Relaxed structures: P41212 SiO2(001) on Fm-3m CaTe(100)

4 cells of SiO2(001) on 5 of CaTe(100), with [010] along [01-3]; the film is strained by +1.5% and +1.5% in the plane and −0.7% along its normal. The learned potential PET-MAD placed the film on the substrate, for up to three pairs of terminations. DFT then relaxed up to 6 Å on each side of the interface, with the rest of the substrate held and the rest of the film rigid, and the same atoms of each slab alone.

The interface (30 Ca, 88 O, 44 Si and 30 Te atoms), relaxed in r2SCAN+rVV10:
192
Lattice="4.497 8.994 0 -8.994 4.497 0 0 0 50.4" pbc="T T F"
Te -8.991 4.496 6.901
Te -4.494 4.496 6.901
Te 0.003 4.496 6.901
Te -4.494 8.993 6.901
Te 0.003 8.993 6.901
Ca -2.244 2.248 7.066
Ca -6.741 6.745 7.066
Ca -2.244 6.745 7.066
Ca 2.253 6.745 7.066
Ca -2.244 11.242 7.066
Ca -8.987 4.5 10.107
Ca -4.49 4.5 10.107
Ca 0.007 4.5 10.107
Ca -4.49 8.997 10.107
Ca 0.007 8.997 10.107
Te -2.246 2.25 10.158
Te -6.743 6.747 10.158
Te -2.246 6.747 10.158
Te 2.251 6.747 10.158
Te -2.246 11.244 10.158
Te 0 0 13.312
Ca -2.248 2.248 13.312
Te -4.497 4.497 13.312
Te 0 4.497 13.312
Ca -6.745 6.745 13.312
Ca -2.248 6.745 13.312
Ca 2.248 6.745 13.312
Te -4.497 8.994 13.312
Te 0 8.994 13.312
Ca -2.248 11.242 13.312
Ca 0 0 16.492
Te -2.248 2.248 16.492
Ca -4.497 4.497 16.492
Ca 0 4.497 16.492
Te -6.745 6.745 16.492
Te -2.248 6.745 16.492
Te 2.248 6.745 16.492
Ca -4.497 8.994 16.492
Ca 0 8.994 16.492
Te -2.248 11.242 16.492
Te 0.054 4.549 19.58
Ca -6.773 6.688 19.563
Ca 2.282 6.802 19.557
Te 4.468 8.952 19.64
Ca -2.307 11.278 19.613
Ca -2.192 2.257 19.738
Te -4.497 4.467 19.746
Ca -2.239 6.764 19.655
Te 0.014 9.054 19.693
Te -4.523 9.023 19.826
Te -6.956 6.582 22.538
Ca 0.141 4.565 22.676
Te -1.882 6.79 22.706
Ca 0.101 9.09 22.843
Te -2.412 2.439 22.945
Ca -4.369 4.861 23.061
Ca -4.459 8.407 23.099
Te 2.451 7.046 23.546
Te -2.392 10.941 23.46
Ca -0.027 1.72 24.622
O -4.491 6.508 24.56
O 0.217 3.928 24.801
Si -2.937 10.09 25.717
Si 1.56 7.436 25.821
O -3.755 8.662 25.787
Si -4.47 7.161 25.988
O 0.544 8.729 25.994
Si 0.036 4.694 26.176
O -1.533 5.01 26.435
O 0.847 6.093 26.373
O -3.875 11.252 26.352
O -6.003 7.429 26.519
O -1.609 10.075 26.647
O 2.793 7.869 26.819
O -3.764 6.236 27.128
O 0.554 3.655 27.337
Si -0.345 9.293 27.255
Si -4.956 11.578 27.488
Si -2.644 5.164 27.582
Si -7.108 7.31 27.684
O -3.237 3.7 27.943
O -7.603 5.767 27.883
O -0.931 8.008 28.033
O -5.536 10.191 28.076
O 0.456 10.254 28.293
O -4.267 12.504 28.621
O -1.966 5.726 28.938
Si -3.343 2.524 29.056
Si -7.845 4.741 29.13
O -6.478 7.874 29.059
Si -1.062 7.009 29.279
Si -5.597 9.197 29.337
O 0.422 6.474 29.632
O -4.087 8.714 29.636
O -1.914 2.026 29.653
O -6.415 4.239 29.67
O -4.181 3.114 30.323
O 0.396 0.977 30.358
O -1.759 7.76 30.522
O 2.732 5.481 30.571
Si -0.856 1.831 30.892
Si -5.353 4.08 30.892
Si 1.392 6.328 30.892
Si -3.105 8.577 30.892
O -0.353 3.294 31.354
O -4.851 5.542 31.354
O 1.895 7.791 31.354
O -2.602 10.039 31.354
O -1.583 1.099 32.134
O -6.08 3.348 32.134
O 0.666 5.596 32.134
O -3.831 7.845 32.134
Si -0.202 4.316 32.594
Si -4.699 6.564 32.594
Si 2.047 8.813 32.594
Si -2.45 11.061 32.594
O -1.664 4.819 33.055
O -6.161 7.068 33.055
O 0.585 9.316 33.055
O -3.912 11.565 33.055
O 0.531 3.588 33.835
O -3.966 5.837 33.835
O 2.78 8.085 33.835
O -1.717 10.334 33.835
Si -2.684 4.972 34.296
Si -7.181 7.22 34.296
Si -0.436 9.469 34.296
Si -4.933 11.717 34.296
O -3.187 3.509 34.755
O -7.684 5.758 34.755
O -0.938 8.006 34.755
O -5.435 10.255 34.755
O -1.956 5.706 35.536
O -6.453 7.954 35.536
O 0.292 10.203 35.536
O -4.205 12.451 35.536
Si -3.338 2.489 35.997
Si -7.835 4.738 35.997
Si -1.09 6.986 35.997
Si -5.587 9.235 35.997
O -1.878 1.984 36.46
O -6.375 4.232 36.46
O 0.371 6.481 36.46
O -4.126 8.729 36.46
O 0.426 0.967 37.238
O -4.071 3.215 37.238
O 2.674 5.464 37.238
O -1.823 7.712 37.238
Si -0.856 1.831 37.701
Si -5.353 4.08 37.701
Si 1.392 6.328 37.701
Si -3.105 8.577 37.701
O -0.353 3.294 38.162
O -4.851 5.542 38.162
O 1.895 7.791 38.162
O -2.602 10.039 38.162
O -1.564 1.089 38.95
O -6.061 3.338 38.95
O 0.685 5.586 38.95
O -3.812 7.835 38.95
Si -0.182 4.304 39.409
Si -4.679 6.552 39.409
Si 2.066 8.801 39.409
Si -2.431 11.049 39.409
O -1.629 4.808 39.908
O -6.126 7.057 39.908
O 0.62 9.305 39.908
O -3.877 11.554 39.908
O 0.558 3.561 40.633
O -3.939 5.81 40.633
O 2.806 8.058 40.633
O -1.691 10.307 40.633
Si -2.644 4.989 41.142
Si -7.141 7.238 41.142
Si -0.396 9.486 41.142
Si -4.893 11.735 41.142
O -3.075 3.521 41.664
O -7.572 5.77 41.664
O -0.826 8.018 41.664
O -5.323 10.267 41.664
O -1.979 5.836 42.35
O -6.476 8.085 42.35
O 0.27 10.333 42.35
O -4.227 12.582 42.35
Si 0.301 0.667 42.652
Si -4.195 2.916 42.652
Si 2.55 5.164 42.652
Si -1.947 7.413 42.652
O -0.621 1.471 43.535
O -5.118 3.72 43.535
O 1.627 5.968 43.535
O -2.87 8.217 43.535

The strained slab of P41212 SiO2(001) alone (88 O and 44 Si atoms), relaxed in r2SCAN+rVV10:
132
Lattice="4.497 8.994 0 -8.994 4.497 0 0 0 33.6" pbc="T T F"
O -3.951 6.757 7.247
O 2.773 8.892 7.24
Si -4.382 7.036 8.671
Si 2.369 9.259 8.652
O -5.972 7.195 9.106
O 0.787 9.453 9.103
O -1.477 1.796 9.166
O -1.708 4.532 9.191
O -3.956 11.278 9.217
Si -0.871 3.2 9.293
O -3.745 8.544 9.269
Si -3.121 9.946 9.325
O 0.619 3.46 9.705
O -1.62 10.205 9.691
O -3.87 6.023 9.896
O 2.893 8.306 9.92
Si -7.016 7.21 10.287
Si -0.261 9.462 10.28
Si -2.74 5.045 10.382
Si -4.993 11.797 10.401
O -7.554 5.772 10.794
O -0.795 8.024 10.789
O -3.3 3.642 10.957
O -5.576 10.4 10.968
O -1.85 5.727 11.546
O -6.504 8.033 11.585
O 0.241 10.285 11.583
O -4.097 12.461 11.571
Si -7.786 4.777 12.041
Si -1.038 7.029 12.033
Si -3.376 2.531 12.121
Si -5.629 9.277 12.123
O -1.892 2.034 12.546
O -6.343 4.264 12.543
O 0.399 6.509 12.544
O -4.143 8.788 12.548
O -1.839 7.75 13.246
O 0.413 1.005 13.255
O -4.08 3.19 13.409
O 2.662 5.432 13.417
Si -0.857 1.853 13.792
Si -5.354 4.101 13.792
Si 1.392 6.35 13.792
Si -3.105 8.598 13.792
O -0.354 3.315 14.253
O -4.851 5.564 14.253
O 1.895 7.812 14.253
O -2.602 10.06 14.253
O -1.583 1.121 15.033
O -6.08 3.369 15.033
O 0.665 5.618 15.033
O -3.832 7.866 15.033
Si -0.202 4.337 15.493
Si -4.699 6.586 15.493
Si 2.046 8.834 15.493
Si -2.451 11.082 15.493
O -1.664 4.841 15.954
O -6.161 7.089 15.954
O 0.584 9.338 15.954
O -3.913 11.586 15.954
O 0.531 3.61 16.734
O -3.966 5.858 16.734
O 2.779 8.107 16.734
O -1.718 10.355 16.734
Si -2.685 4.993 17.196
Si -7.182 7.241 17.196
Si -0.436 9.49 17.196
Si -4.933 11.738 17.196
O -3.187 3.53 17.655
O -7.684 5.779 17.655
O -0.938 8.027 17.655
O -5.436 10.276 17.655
O -1.957 5.727 18.436
O -6.454 7.975 18.436
O 0.292 10.224 18.436
O -4.205 12.472 18.436
Si -3.339 2.51 18.896
Si -7.836 4.759 18.896
Si -1.09 7.007 18.896
Si -5.587 9.256 18.896
O -1.878 2.005 19.36
O -6.375 4.253 19.36
O 0.37 6.502 19.36
O -4.127 8.75 19.36
O 0.425 0.988 20.138
O -4.072 3.237 20.138
O 2.674 5.485 20.138
O -1.823 7.734 20.138
Si -0.857 1.853 20.6
Si -5.354 4.101 20.6
Si 1.392 6.35 20.6
Si -3.105 8.598 20.6
O -0.354 3.315 21.062
O -4.851 5.564 21.062
O 1.895 7.812 21.062
O -2.602 10.06 21.062
O -1.564 1.111 21.849
O -6.061 3.359 21.849
O 0.684 5.607 21.849
O -3.813 7.856 21.849
Si -0.183 4.325 22.309
Si -4.68 6.574 22.309
Si 2.066 8.822 22.309
Si -2.432 11.07 22.309
O -1.629 4.83 22.807
O -6.126 7.078 22.807
O 0.619 9.327 22.807
O -3.878 11.575 22.807
O 0.557 3.583 23.533
O -3.94 5.831 23.533
O 2.806 8.08 23.533
O -1.691 10.328 23.533
Si -2.645 5.01 24.042
Si -7.142 7.259 24.042
Si -0.396 9.507 24.042
Si -4.893 11.756 24.042
O -3.075 3.542 24.563
O -7.572 5.791 24.563
O -0.827 8.039 24.563
O -5.324 10.288 24.563
O -1.979 5.857 25.249
O -6.476 8.106 25.249
O 0.269 10.354 25.249
O -4.228 12.603 25.249
Si 0.301 0.688 25.551
Si -4.196 2.937 25.551
Si 2.55 5.185 25.551
Si -1.947 7.434 25.551
O -0.622 1.493 26.435
O -5.119 3.741 26.435
O 1.627 5.99 26.435
O -2.87 8.238 26.435

The interface (30 Ca, 88 O, 44 Si and 30 Te atoms), relaxed in r2SCAN+rVV10:
192
Lattice="4.497 8.994 0 -8.994 4.497 0 0 0 50.4" pbc="T T F"
Te -8.991 4.496 7.375
Te -4.494 4.496 7.375
Te 0.003 4.496 7.375
Te -4.494 8.993 7.375
Te 0.003 8.993 7.375
Ca -2.244 2.248 7.54
Ca -6.741 6.745 7.54
Ca -2.244 6.745 7.54
Ca 2.253 6.745 7.54
Ca -2.244 11.242 7.54
Te -2.246 2.25 10.632
Ca -8.987 4.5 10.581
Ca -4.49 4.5 10.581
Ca 0.007 4.5 10.581
Te -6.743 6.747 10.632
Te -2.246 6.747 10.632
Te 2.251 6.747 10.632
Ca -4.49 8.997 10.581
Ca 0.007 8.997 10.581
Te -2.246 11.244 10.632
Te 0 0 13.786
Ca -2.248 2.248 13.786
Te -4.497 4.497 13.786
Te 0 4.497 13.786
Ca -6.745 6.745 13.786
Ca -2.248 6.745 13.786
Ca 2.248 6.745 13.786
Te -4.497 8.994 13.786
Te 0 8.994 13.786
Ca -2.248 11.242 13.786
Ca 0 0 16.966
Te -2.248 2.248 16.966
Ca -4.497 4.497 16.966
Ca 0 4.497 16.966
Te -6.745 6.745 16.966
Te -2.248 6.745 16.966
Te 2.248 6.745 16.966
Ca -4.497 8.994 16.966
Ca 0 8.994 16.966
Te -2.248 11.242 16.966
Te -8.912 4.512 20.046
Ca -2.293 2.279 20.12
Ca -2.351 6.725 20.088
Ca 2.355 6.745 20.119
Ca -6.706 6.843 20.098
Te -4.466 9.016 20.139
Ca -2.198 11.177 20.125
Te -4.587 4.505 20.227
Te 0.006 4.566 20.188
Te 0.011 8.896 20.173
Ca 0.057 0.296 23.08
Te -2.32 2.218 23.168
Ca -0.256 4.422 23.345
Te -2.434 6.574 23.314
Ca 0.166 8.834 23.345
Te 2.479 6.759 23.433
Te -6.776 7.006 23.442
Te -2.166 10.879 23.5
Ca -4.608 4.283 23.892
Ca -4.497 9.075 24.818
O -0.042 0.047 25.169
Si 3.612 7.787 25.552
O -4.504 3.136 25.721
Si -0.807 10.792 25.73
Si 1.582 3.444 25.798
Si -3.08 6.501 25.813
O 0.155 9.4 25.769
O -0.007 3.944 25.882
O -6.339 9.049 26.023
O -4.657 6.016 26.065
O -2.923 8.023 26.067
O -4.399 11.114 26.159
O -2.181 5.304 26.413
O 2.357 8.03 26.522
O -7.208 6.656 26.75
O -1.892 10.57 26.899
Si 1.002 8.72 27.029
Si -1.107 4.304 27.079
Si -5.759 6.154 27.285
Si -3.404 10.761 27.407
O -1.762 2.973 27.693
O 0.149 7.546 27.704
O -6.091 4.706 27.893
O -4.009 9.42 27.986
O 1.356 9.809 28.143
O -0.436 5.092 28.311
O -5.219 7.143 28.448
O -3.388 11.862 28.566
Si -2.542 2.134 28.841
Si -0.295 6.586 28.916
Si -7.09 4.181 29.047
Si -4.862 8.603 29.05
O -3.83 2.917 29.419
O -8.272 5.186 29.446
O -1.678 7.223 29.463
O -6.176 9.442 29.478
O -1.564 1.746 30.081
O 0.736 6.427 30.149
O -6.148 3.909 30.324
O -3.893 8.444 30.333
Si -0.126 1.282 30.682
Si -4.623 3.531 30.682
Si 2.122 5.779 30.682
Si -2.375 8.028 30.682
O 0.742 2.562 31.144
O -3.755 4.81 31.144
O 2.991 7.059 31.144
O -1.506 9.307 31.144
O -0.276 0.262 31.923
O -4.773 2.51 31.923
O 1.973 4.759 31.923
O -2.524 7.007 31.923
Si 1.469 3.296 32.383
Si -3.028 5.545 32.383
Si 3.717 7.793 32.383
Si -0.78 10.042 32.383
O -1.748 4.678 32.845
O -6.245 6.926 32.845
O 0.5 9.175 32.845
O -3.997 11.423 32.845
O 0.447 3.447 33.624
O -4.05 5.695 33.624
O 2.695 7.944 33.624
O -1.802 10.192 33.624
Si -1.014 3.952 34.086
Si -5.511 6.201 34.086
Si 1.234 8.449 34.086
Si -3.263 10.698 34.086
O -1.883 2.673 34.545
O -6.38 4.922 34.545
O 0.366 7.17 34.545
O -4.131 9.419 34.545
O -0.864 4.975 35.326
O -5.361 7.224 35.326
O 1.385 9.472 35.326
O -3.112 11.721 35.326
Si -2.608 1.94 35.787
Si -7.105 4.188 35.787
Si -0.359 6.437 35.787
Si -4.856 8.685 35.787
O -3.889 2.805 36.25
O -8.386 5.053 36.25
O -1.64 7.302 36.25
O -6.137 9.55 36.25
O -1.587 1.789 37.028
O -6.084 4.037 37.028
O 0.662 6.286 37.028
O -3.836 8.534 37.028
Si -0.126 1.282 37.49
Si -4.623 3.531 37.49
Si 2.122 5.779 37.49
Si -2.375 8.028 37.49
O 0.742 2.562 37.952
O -3.755 4.81 37.952
O 2.991 7.059 37.952
O -1.506 9.307 37.952
O -0.272 0.263 38.737
O -4.769 2.512 38.737
O 1.977 4.76 38.737
O -2.52 7.009 38.737
Si 1.46 3.299 39.193
Si -3.037 5.547 39.193
Si 3.708 7.796 39.193
Si -0.789 10.044 39.193
O -1.76 4.674 39.659
O -6.257 6.923 39.659
O 0.488 9.171 39.659
O -4.009 11.42 39.659
O 0.448 3.472 40.438
O -4.049 5.72 40.438
O 2.696 7.969 40.438
O -1.801 10.217 40.438
Si -1.002 3.982 40.911
Si -5.499 6.231 40.911
Si 1.247 8.479 40.911
Si -3.25 10.728 40.911
O -1.838 2.69 41.405
O -6.335 4.939 41.405
O 0.41 7.187 41.405
O -4.087 9.436 41.405
O -0.888 5.071 42.104
O -5.385 7.32 42.104
O 1.361 9.568 42.104
O -3.136 11.817 42.104
Si -3.07 2.165 42.287
Si -7.567 4.413 42.287
Si -0.821 6.662 42.287
Si -5.318 8.91 42.287
O -4.069 3.03 43.023
O -8.566 5.278 43.023
O -1.82 7.527 43.023
O -6.317 9.775 43.023

The strained slab of P41212 SiO2(001) alone (88 O and 44 Si atoms), relaxed in r2SCAN+rVV10:
132
Lattice="4.497 8.994 0 -8.994 4.497 0 0 0 32" pbc="T T F"
O -4.097 4.984 6.603
O 2.64 7.247 6.614
Si -3.625 4.656 8.005
Si 3.12 6.91 8.01
O -2.029 4.449 8.394
O -4.277 11.198 8.393
O -4.309 3.146 8.581
O 2.438 5.396 8.58
O -6.192 7.2 8.595
O 0.555 9.447 8.598
Si 1.876 3.971 8.665
Si -0.371 10.713 8.665
O 0.379 3.651 8.983
O -1.869 10.393 8.983
O -4.077 5.657 9.264
O 2.672 7.904 9.277
Si -1.118 3.988 9.599
Si -3.366 10.735 9.597
Si -5.459 6.256 9.74
Si 1.286 8.503 9.744
O -6.473 5.074 10.153
O 0.272 7.32 10.153
O -1.698 2.636 10.269
O -3.948 9.385 10.269
O -0.865 5.049 10.791
O -3.111 11.796 10.789
O -5.285 7.245 11.013
O 1.455 9.493 11.017
Si -7.115 4.225 11.358
Si -0.37 6.472 11.359
Si -2.531 1.96 11.472
Si -4.779 8.706 11.471
O -3.84 2.82 11.879
O -8.406 5.036 11.888
O -1.661 7.284 11.889
O -6.09 9.563 11.88
O -6.061 3.999 12.576
O 0.684 6.247 12.576
O -1.586 1.809 12.761
O -3.834 8.556 12.76
Si -0.113 1.277 13.127
Si -4.61 3.525 13.127
Si 2.135 5.774 13.127
Si -2.362 8.022 13.127
O 0.755 2.556 13.589
O -3.742 4.805 13.589
O 3.004 7.053 13.589
O -1.493 9.302 13.589
O -0.263 0.256 14.369
O -4.76 2.505 14.369
O 1.986 4.753 14.369
O -2.511 7.002 14.369
Si 1.482 3.291 14.829
Si -3.015 5.539 14.829
Si 3.73 7.788 14.829
Si -0.767 10.036 14.829
O -1.735 4.672 15.29
O -6.232 6.921 15.29
O 0.513 9.169 15.29
O -3.984 11.418 15.29
O 0.46 3.441 16.07
O -4.037 5.69 16.07
O 2.709 7.938 16.07
O -1.788 10.187 16.07
Si -1.001 3.947 16.532
Si -5.498 6.195 16.532
Si 1.247 8.444 16.532
Si -3.25 10.692 16.532
O -1.87 2.668 16.991
O -6.367 4.916 16.991
O 0.379 7.165 16.991
O -4.118 9.413 16.991
O -0.851 4.97 17.771
O -5.348 7.218 17.771
O 1.398 9.467 17.771
O -3.099 11.715 17.771
Si -2.595 1.934 18.232
Si -7.092 4.183 18.232
Si -0.346 6.431 18.232
Si -4.843 8.68 18.232
O -3.875 2.799 18.695
O -8.373 5.048 18.695
O -1.627 7.296 18.695
O -6.124 9.545 18.695
O -1.574 1.783 19.473
O -6.071 4.032 19.473
O 0.675 6.28 19.473
O -3.822 8.529 19.473
Si -0.113 1.277 19.936
Si -4.61 3.525 19.936
Si 2.135 5.774 19.936
Si -2.362 8.022 19.936
O 0.755 2.556 20.398
O -3.742 4.805 20.398
O 3.004 7.053 20.398
O -1.493 9.302 20.398
O -0.258 0.258 21.182
O -4.755 2.506 21.182
O 1.99 4.755 21.182
O -2.507 7.003 21.182
Si 1.473 3.293 21.639
Si -3.024 5.542 21.639
Si 3.721 7.79 21.639
Si -0.776 10.039 21.639
O -1.747 4.669 22.104
O -6.244 6.917 22.104
O 0.501 9.166 22.104
O -3.996 11.414 22.104
O 0.461 3.466 22.884
O -4.036 5.715 22.884
O 2.71 7.963 22.884
O -1.787 10.212 22.884
Si -0.989 3.977 23.356
Si -5.486 6.225 23.356
Si 1.26 8.474 23.356
Si -3.237 10.722 23.356
O -1.825 2.685 23.85
O -6.322 4.933 23.85
O 0.423 7.182 23.85
O -4.074 9.43 23.85
O -0.874 5.066 24.549
O -5.372 7.314 24.549
O 1.374 9.563 24.549
O -3.123 11.811 24.549
Si -3.056 2.159 24.733
Si -7.553 4.408 24.733
Si -0.808 6.656 24.733
Si -5.305 8.905 24.733
O -4.056 3.024 25.468
O -8.553 5.273 25.468
O -1.807 7.521 25.468
O -6.304 9.77 25.468
